Relaxed structures from a DFT study of one Ru atom on free-standing graphene with a six-atom hole (one ring) whose 6 rim atoms each carry one F

They can include metastable forms and reference structures, such as a clean host or a free molecule. Learned potentials proposed many of the starting structures, and made any amorphous part.

A slab (C66F6Ru), relaxed in r2SCAN+rVV10:
73
Lattice="14.7285 0 0 -7.3642 12.7552 0 0 0 14" pbc="T T F"
F 7.369 10.942 5.578
F 13.224 0.868 5.745
F 1.505 0.864 5.759
C 2.544 1.472 6.334
C 12.183 1.473 6.322
C -0.001 5.676 6.449
C -0.001 7.094 6.419
C -1.227 7.799 6.428
C 1.224 7.798 6.42
C -1.223 9.212 6.431
C 1.22 9.212 6.421
C -0.001 9.922 6.416
C 7.365 9.874 6.407
C -1.227 4.971 6.478
C 1.224 4.971 6.476
C -2.459 5.673 6.525
C 2.457 5.672 6.519
C -2.459 7.087 6.491
C 2.456 7.086 6.48
C -3.669 9.209 6.547
C 3.667 9.209 6.525
C -2.45 9.922 6.484
C 2.447 9.922 6.465
C -2.448 11.336 6.5
C -0.001 11.344 6.464
C 2.445 11.336 6.481
C -1.223 12.053 6.519
C 1.22 12.054 6.509
C 3.695 0.724 6.569
C 8.585 0.709 6.646
C 11.032 0.724 6.552
C 2.466 2.842 6.565
C 12.26 2.843 6.558
C -1.227 3.559 6.582
C 1.224 3.558 6.584
C -3.68 7.79 6.57
C 3.678 7.79 6.553
C -3.669 12.048 6.607
C 3.666 12.048 6.585
C 6.141 0.709 6.653
C 4.916 1.427 6.684
C 7.363 1.417 6.701
C 9.81 1.427 6.673
C 4.913 2.84 6.717
C 9.813 2.84 6.712
C 3.689 3.547 6.685
C 11.037 3.547 6.682
C 3.68 4.967 6.66
C 11.046 4.967 6.664
C 4.904 5.669 6.725
C 9.822 5.669 6.733
C 4.904 7.085 6.7
C 9.822 7.085 6.714
C 6.138 9.213 6.726
C 8.588 9.214 6.74
C -4.881 9.919 6.691
C 4.879 9.919 6.668
C 7.363 2.838 6.758
C -0.001 2.939 6.809
C 6.141 3.547 6.76
C 8.585 3.547 6.76
C 6.136 4.96 6.774
C 8.59 4.96 6.777
C 7.363 5.664 6.784
C 7.363 7.079 6.776
C 6.132 7.78 6.764
C 8.593 7.78 6.776
C 4.803 11.292 6.828
C -4.806 11.291 6.851
F -0.003 1.733 7.388
F -5.878 11.905 7.419
F 5.874 11.905 7.4
Ru 7.357 10.065 8.422

A slab (C66F6Ru), relaxed in r2SCAN+rVV10:
73
Lattice="14.7285 0 0 -7.3642 12.7552 0 0 0 14" pbc="T T F"
F 1.495 0.874 5.708
F 13.206 0.863 5.718
F 7.342 11.021 5.715
C 2.535 1.474 6.289
C 12.175 1.484 6.295
C -0.006 7.097 6.321
C -1.233 7.802 6.315
C 1.218 7.799 6.326
C -1.23 9.217 6.321
C 1.207 9.211 6.33
C 7.363 9.817 6.29
C -0.01 9.926 6.327
C -1.232 4.977 6.402
C 1.219 4.973 6.409
C -2.466 5.68 6.436
C -0.006 5.679 6.367
C -2.463 7.092 6.377
C 2.453 7.086 6.406
C -3.687 7.795 6.436
C -3.679 9.216 6.402
C -2.458 9.926 6.367
C 2.436 9.921 6.396
C -2.458 11.34 6.409
C -0.01 11.352 6.407
C 3.684 0.723 6.521
C 11.025 0.745 6.548
C 2.459 2.845 6.522
C 12.254 2.854 6.514
C -1.232 3.568 6.525
C 1.218 3.563 6.531
C 2.454 5.674 6.456
C 3.678 7.779 6.497
C 3.676 9.208 6.485
C 6.15 9.19 6.545
C 8.589 9.2 6.511
C -4.9 9.92 6.523
C 2.439 11.35 6.487
C -3.679 12.044 6.53
C -1.233 12.059 6.457
C 1.203 12.067 6.499
C 6.131 0.713 6.617
C 8.574 0.717 6.638
C 4.904 1.429 6.647
C 3.681 3.549 6.648
C 11.032 3.558 6.636
C 3.674 4.969 6.616
C 11.041 4.976 6.594
C 4.9 7.082 6.636
C 9.821 7.09 6.593
C 8.588 7.791 6.634
C 4.92 9.91 6.609
C 3.669 12.076 6.61
C 7.351 1.424 6.68
C 9.801 1.441 6.662
C 4.904 2.842 6.686
C 7.355 2.845 6.733
C 9.806 2.85 6.682
C 6.132 3.551 6.73
C 8.578 3.555 6.726
C 6.132 4.963 6.733
C 8.584 4.966 6.722
C 4.9 5.67 6.679
C 7.359 5.666 6.725
C 9.817 5.678 6.654
C 7.362 7.082 6.68
C 6.14 7.783 6.66
C -0.009 2.946 6.759
C -4.827 11.29 6.757
C 4.824 11.298 6.925
F -0.012 1.746 7.342
F -5.868 11.887 7.34
F 5.905 11.923 7.424
Ru 3.494 10.521 8.292

A slab (C66F6Ru), relaxed in r2SCAN+rVV10:
73
Lattice="14.7285 0 0 -7.3642 12.7552 0 0 0 14" pbc="T T F"
F 13.184 0.891 5.577
F 1.534 0.852 5.756
F 7.393 10.999 5.756
C 2.578 1.451 6.336
C 7.396 9.797 6.336
C 12.26 1.424 6.409
C 0.031 7.074 6.435
C -1.195 7.778 6.438
C 1.257 7.777 6.425
C -1.192 9.191 6.435
C 1.253 9.19 6.435
C 0.03 9.9 6.438
C -1.194 4.957 6.543
C 1.258 4.951 6.497
C 0.033 5.657 6.482
C 2.492 5.654 6.522
C -2.428 7.067 6.5
C 2.489 7.066 6.472
C -3.652 7.773 6.539
C 3.713 7.769 6.522
C -3.644 9.192 6.495
C 3.705 9.189 6.497
C -2.421 9.901 6.467
C 2.481 9.898 6.482
C -2.418 11.314 6.495
C 0.03 11.323 6.5
C 2.474 11.31 6.543
C -1.194 12.031 6.54
C 3.724 0.699 6.575
C 2.504 2.821 6.567
C 1.264 3.538 6.6
C -2.429 5.657 6.573
C 6.172 9.175 6.567
C 8.621 9.18 6.575
C -4.867 9.898 6.599
C 4.932 9.89 6.6
C -3.642 12.021 6.599
C 1.249 12.03 6.573
C 6.171 0.687 6.68
C 8.617 0.688 6.719
C 11.077 0.693 6.737
C 4.945 1.405 6.699
C 7.391 1.396 6.746
C 4.945 2.819 6.73
C 12.302 2.814 6.737
C 3.723 3.528 6.69
C -1.186 3.552 6.683
C 3.714 4.948 6.66
C 11.076 4.947 6.72
C 4.938 5.652 6.714
C 9.85 5.656 6.746
C 4.936 7.064 6.66
C 7.395 7.062 6.73
C 9.854 7.067 6.679
C 6.17 7.766 6.69
C 8.619 7.769 6.699
C 3.695 12.005 6.683
C 9.833 1.405 6.78
C 7.392 2.818 6.793
C 9.841 2.821 6.788
C 0.041 2.931 6.841
C 6.171 3.528 6.777
C 8.616 3.529 6.8
C 11.064 3.536 6.78
C 6.169 4.941 6.774
C 8.619 4.943 6.793
C 7.394 5.646 6.777
C -4.792 11.269 6.823
C 4.846 11.253 6.84
F 0.036 1.695 7.408
F -5.838 11.873 7.397
F 5.914 11.876 7.408
Ru 12.433 1.325 8.422

A slab (C66F6Ru), relaxed in r2SCAN+rVV10:
73
Lattice="14.7285 0 0 -7.3642 12.7552 0 0 0 14" pbc="T T F"
F 7.257 10.891 5.105
F 13.264 0.909 5.383
F 1.46 0.814 5.71
C 12.206 1.478 5.957
C 2.539 1.462 6.147
C -2.435 5.664 6.135
C -2.425 7.075 6.076
C 0.026 7.089 6.108
C -3.648 7.772 6.085
C -1.201 7.793 6.063
C 1.249 7.795 6.137
C -3.626 9.177 6.063
C -1.2 9.208 6.068
C 1.243 9.213 6.126
C 8.634 9.194 6.129
C -4.856 9.884 6.058
C -2.429 9.909 6.081
C 0.022 9.92 6.094
C 7.42 9.986 6.145
C -2.451 11.34 6.137
C 0.013 11.342 6.138
C 11.057 0.727 6.177
C 12.276 2.849 6.209
C -1.203 4.967 6.152
C 1.244 4.966 6.221
C 11.068 4.965 6.25
C 0.024 5.674 6.155
C 2.476 7.085 6.209
C 9.846 7.075 6.198
C 8.621 7.772 6.249
C 2.47 9.922 6.173
C 2.461 11.335 6.153
C -3.675 12.046 6.228
C 1.236 12.049 6.172
C 3.688 12.046 6.226
C -1.216 12.051 6.182
C 3.711 0.713 6.268
C 6.156 0.708 6.301
C 8.605 0.713 6.283
C 4.935 1.423 6.35
C 7.385 1.42 6.335
C 9.831 1.429 6.297
C 9.829 2.842 6.316
C 11.055 3.55 6.293
C -1.213 3.562 6.279
C 8.61 4.966 6.347
C 2.477 5.674 6.254
C 9.84 5.666 6.272
C 7.397 7.094 6.343
C 3.704 7.798 6.274
C 3.694 9.214 6.252
C 2.476 2.834 6.35
C 4.931 2.842 6.4
C 7.383 2.842 6.381
C 3.708 3.548 6.409
C 8.603 3.55 6.356
C 1.234 3.554 6.368
C 6.158 3.555 6.408
C 3.706 4.97 6.375
C 6.159 4.968 6.416
C 4.93 5.683 6.401
C 7.386 5.678 6.378
C 4.932 7.105 6.373
C 6.165 7.833 6.384
C 6.161 9.237 6.373
C 4.919 9.921 6.372
C -4.86 11.263 6.378
C 4.833 11.317 6.487
C 0.001 2.943 6.58
F 5.887 11.958 6.961
F -0.052 1.766 7.196
Ru -6.139 10.739 7.643
F 7.557 11.679 8.895

A slab (C66F6Ru), relaxed in r2SCAN+rVV10:
73
Lattice="14.7285 0 0 -7.3642 12.7552 0 0 0 14" pbc="T T F"
F 7.405 11.707 5.197
F 1.43 0.952 6.124
F 13.223 0.863 6.152
C 2.554 1.495 6.663
C 12.181 1.456 6.743
C -3.729 12 6.748
C 3.679 0.692 6.777
C -1.208 7.774 6.837
C -1.21 9.189 6.811
C -2.443 9.891 6.804
C 0.01 9.9 6.824
C -4.918 11.238 6.799
C -2.476 11.309 6.792
C -1.207 4.948 6.901
C 1.243 4.964 6.915
C -2.441 5.641 6.931
C 0.016 5.661 6.887
C -2.433 7.049 6.89
C 0.019 7.077 6.855
C 2.48 7.08 6.932
C -3.656 7.743 6.936
C 1.245 7.784 6.871
C -3.647 9.156 6.867
C 1.239 9.195 6.865
C -4.864 9.844 6.905
C 2.468 9.905 6.931
C -0.01 11.32 6.854
C 2.442 11.316 6.924
C -1.242 12.024 6.859
C 1.213 12.03 6.914
C 6.13 0.682 6.964
C 8.579 0.686 7.03
C 11.03 0.704 6.969
C 4.904 1.397 6.959
C 7.355 1.391 7.049
C 2.482 2.845 6.954
C 4.915 2.815 7.048
C 12.269 2.82 6.985
C -1.214 3.54 7.011
C 1.238 3.554 7.019
C 2.479 5.668 6.952
C 9.849 7.036 7.045
C 3.707 7.787 7.015
C 3.701 9.205 7.02
Ru -6.801 11.777 6.998
C 3.658 12.028 7.03
C 9.807 1.404 7.071
C 7.363 2.813 7.11
C 9.817 2.815 7.1
C 3.706 3.543 7.057
C 6.144 3.524 7.114
C 8.588 3.521 7.128
C 11.045 3.519 7.09
C 8.598 4.932 7.145
C 11.062 4.934 7.057
C 3.703 4.964 7.066
C 9.838 5.631 7.095
C 4.928 5.668 7.124
C 4.935 7.086 7.119
C 8.621 7.735 7.111
C 8.633 9.133 7.076
C 6.148 4.94 7.155
C 7.374 5.641 7.168
C 7.383 7.06 7.173
C 6.17 7.797 7.185
C 6.199 9.227 7.232
C 4.924 9.914 7.203
C 7.453 9.876 7.185
C 0.013 2.934 7.25
C 4.791 11.289 7.319
F 0.006 1.735 7.841
F 5.822 11.99 7.862
F -6.476 12.181 8.803
